Relaxed structures: P4/nmm BaHfN2(001) on F-43m BeTe(110)

4 cells of BaHfN2(001) on 3 of BeTe(110), with [110] along [001]; the film is strained by +2.7% and −3.2% in the plane and +0.7% along its normal. The learned potential PET-MAD placed the film on the substrate, for up to three pairs of terminations. DFT then relaxed up to 6 Å on each side of the interface, with the rest of the substrate held and the rest of the film rigid, and the same atoms of each slab alone.

The interface (24 Ba, 30 Be, 24 Hf, 48 N and 30 Te atoms), relaxed in r2SCAN+rVV10:
156
Lattice="0 5.6448 0 -11.9745 0 0 0 0 57.6" pbc="T T F"
Te -11.969 1.301 6.549
Te -7.978 1.301 6.549
Te -3.986 1.301 6.549
Be -9.974 2.413 7.19
Be -5.982 2.413 7.19
Be -1.991 2.413 7.19
Be -11.972 0.013 8.63
Be -7.981 0.013 8.63
Be -3.989 0.013 8.63
Te -9.976 4.237 8.713
Te -5.985 4.237 8.713
Te -1.993 4.237 8.713
Te -11.973 1.399 10.677
Te -7.981 1.399 10.677
Te -3.99 1.399 10.677
Be -9.977 2.812 10.703
Be -5.985 2.812 10.703
Be -1.994 2.812 10.703
Be -7.983 0 12.674
Be -3.992 0 12.674
Be 0 0 12.674
Te -9.979 4.234 12.674
Te -5.987 4.234 12.674
Te -1.996 4.234 12.674
Te -7.983 1.411 14.669
Te -3.992 1.411 14.669
Te 0 1.411 14.669
Be -9.979 2.822 14.669
Be -5.987 2.822 14.669
Be -1.996 2.822 14.669
Be -7.983 0 16.665
Be -3.992 0 16.665
Be 0 0 16.665
Te -9.979 4.234 16.665
Te -5.987 4.234 16.665
Te -1.996 4.234 16.665
Te -7.983 1.411 18.661
Te -3.992 1.411 18.661
Te 0 1.411 18.661
Be -9.979 2.822 18.661
Be -5.987 2.822 18.661
Be -1.996 2.822 18.661
Be -7.981 5.638 20.641
Be -3.992 5.638 20.635
Be -0.004 5.639 20.641
Te -9.98 4.232 20.66
Te -5.986 4.228 20.665
Te -1.998 4.228 20.665
Te -7.979 1.433 22.634
Te -3.993 1.419 22.632
Te -0.008 1.43 22.636
Be -9.981 2.836 22.673
Be -5.978 2.849 22.697
Be -2.008 2.853 22.699
Be -3.994 5.221 24.107
Be -0.001 5.258 24.147
Be -7.984 5.272 24.158
Te -9.976 4.134 24.752
Te -5.996 4.153 24.788
Te -1.995 4.155 24.792
Ba -7.051 2.521 28.057
Ba -1.062 2.512 28.081
Ba -4.052 5.301 28.073
Ba -10.071 5.332 28.173
N -10.314 2.485 28.516
N -4.313 2.497 28.49
N -7.301 5.338 28.487
N -1.302 5.337 28.497
Hf -10.236 2.502 30.47
Hf -4.248 2.501 30.451
Hf -7.234 5.331 30.45
Hf -1.254 5.33 30.459
N -11.738 1.095 31.202
N -8.741 1.088 31.193
N -5.749 1.097 31.194
N -2.757 1.091 31.193
N -11.738 3.916 31.19
N -8.741 3.923 31.182
N -5.749 3.913 31.182
N -2.758 3.919 31.18
Hf -7.246 2.506 31.885
Hf -1.262 2.506 31.887
Hf -10.239 5.327 31.891
Hf -4.253 5.326 31.886
N -7.248 2.505 33.87
N -1.261 2.505 33.87
N -10.242 5.327 33.87
N -4.255 5.327 33.87
Ba -10.242 2.506 34.1
Ba -4.255 2.506 34.1
Ba -7.248 5.328 34.1
Ba -1.261 5.328 34.1
Ba -7.249 2.506 36.644
Ba -1.262 2.506 36.644
Ba -10.243 5.328 36.644
Ba -4.256 5.328 36.644
N -10.243 2.504 36.874
N -4.256 2.504 36.874
N -7.25 5.326 36.874
N -1.263 5.326 36.874
Hf -10.244 2.505 38.857
Hf -4.256 2.505 38.857
Hf -7.25 5.327 38.857
Hf -1.263 5.327 38.857
N -11.74 1.094 39.578
N -8.746 1.093 39.579
N -5.753 1.094 39.578
N -2.759 1.093 39.579
N -11.739 3.916 39.579
N -8.746 3.916 39.578
N -5.752 3.916 39.579
N -2.759 3.916 39.578
Hf -7.25 2.505 40.3
Hf -1.262 2.505 40.3
Hf -10.243 5.328 40.3
Hf -4.256 5.328 40.3
N -7.248 2.505 42.283
N -1.261 2.505 42.283
N -10.242 5.327 42.283
N -4.255 5.327 42.283
Ba -10.242 2.506 42.513
Ba -4.255 2.506 42.513
Ba -7.248 5.328 42.513
Ba -1.261 5.328 42.513
Ba -7.249 2.506 45.057
Ba -1.262 2.506 45.057
Ba -10.243 5.328 45.057
Ba -4.256 5.328 45.057
N -10.243 2.504 45.288
N -4.256 2.504 45.288
N -7.25 5.326 45.288
N -1.263 5.326 45.288
Hf -10.242 2.503 47.268
Hf -4.254 2.503 47.268
Hf -7.248 5.326 47.268
Hf -1.261 5.326 47.268
N -11.738 1.091 47.982
N -8.743 1.09 47.98
N -5.75 1.091 47.982
N -2.756 1.09 47.98
N -11.737 3.913 47.98
N -8.744 3.914 47.982
N -5.75 3.913 47.98
N -2.757 3.914 47.982
Hf -7.248 2.501 48.707
Hf -1.26 2.501 48.707
Hf -10.241 5.324 48.707
Hf -4.254 5.324 48.707
N -7.247 2.495 50.672
N -1.26 2.495 50.672
N -10.241 5.318 50.672
N -4.254 5.318 50.672
Ba -10.236 2.503 51.031
Ba -4.248 2.503 51.031
Ba -7.242 5.326 51.031
Ba -1.255 5.326 51.031

The strained slab of P4/nmm BaHfN2(001) alone (24 Ba, 24 Hf and 48 N atoms), relaxed in r2SCAN+rVV10:
96
Lattice="0 5.6448 0 -11.9745 0 0 0 0 36" pbc="T T F"
Ba -7.086 2.506 6.62
Ba -1.098 2.506 6.62
Ba -10.079 5.329 6.62
Ba -4.092 5.33 6.619
N -10.29 2.512 6.929
N -4.303 2.511 6.928
N -7.297 5.336 6.928
N -1.31 5.336 6.929
Hf -10.232 2.511 8.893
Hf -4.245 2.511 8.893
Hf -7.238 5.333 8.893
Hf -1.251 5.333 8.893
N -11.736 1.103 9.616
N -8.742 1.097 9.616
N -5.749 1.103 9.616
N -2.755 1.097 9.616
N -11.736 3.919 9.616
N -8.743 3.925 9.615
N -5.749 3.919 9.616
N -2.755 3.925 9.616
Hf -7.247 2.511 10.332
Hf -1.26 2.511 10.332
Hf -10.241 5.333 10.332
Hf -4.254 5.333 10.332
N -7.25 2.511 12.308
N -1.263 2.511 12.308
N -10.244 5.333 12.308
N -4.257 5.333 12.308
Ba -10.244 2.512 12.538
Ba -4.257 2.512 12.538
Ba -7.25 5.334 12.538
Ba -1.263 5.334 12.538
Ba -7.251 2.512 15.082
Ba -1.264 2.512 15.082
Ba -10.245 5.334 15.082
Ba -4.258 5.334 15.082
N -10.245 2.51 15.312
N -4.258 2.51 15.312
N -7.252 5.332 15.312
N -1.264 5.332 15.312
Hf -10.246 2.511 17.296
Hf -4.258 2.511 17.296
Hf -7.252 5.333 17.296
Hf -1.265 5.333 17.296
N -11.742 1.1 18.017
N -8.748 1.1 18.017
N -5.755 1.1 18.017
N -2.76 1.1 18.017
N -11.741 3.922 18.017
N -8.748 3.922 18.017
N -5.754 3.922 18.017
N -2.761 3.922 18.017
Hf -7.252 2.512 18.738
Hf -1.264 2.512 18.738
Hf -10.245 5.334 18.738
Hf -4.258 5.334 18.738
N -7.25 2.511 20.721
N -1.263 2.511 20.721
N -10.244 5.333 20.721
N -4.257 5.333 20.721
Ba -10.244 2.512 20.951
Ba -4.257 2.512 20.951
Ba -7.25 5.334 20.951
Ba -1.263 5.334 20.951
Ba -7.251 2.512 23.495
Ba -1.264 2.512 23.495
Ba -10.245 5.334 23.495
Ba -4.258 5.334 23.495
N -10.245 2.51 23.726
N -4.258 2.51 23.726
N -7.252 5.332 23.726
N -1.264 5.332 23.726
Hf -10.244 2.509 25.706
Hf -4.256 2.509 25.706
Hf -7.25 5.332 25.706
Hf -1.263 5.332 25.706
N -11.74 1.098 26.42
N -8.745 1.096 26.418
N -5.752 1.098 26.42
N -2.758 1.096 26.418
N -11.739 3.919 26.418
N -8.746 3.92 26.42
N -5.752 3.919 26.418
N -2.759 3.92 26.42
Hf -7.25 2.508 27.146
Hf -1.263 2.508 27.146
Hf -10.243 5.33 27.146
Hf -4.256 5.33 27.146
N -7.249 2.501 29.11
N -1.262 2.501 29.11
N -10.243 5.324 29.11
N -4.256 5.324 29.11
Ba -10.238 2.51 29.469
Ba -4.25 2.51 29.469
Ba -7.244 5.332 29.469
Ba -1.257 5.332 29.469
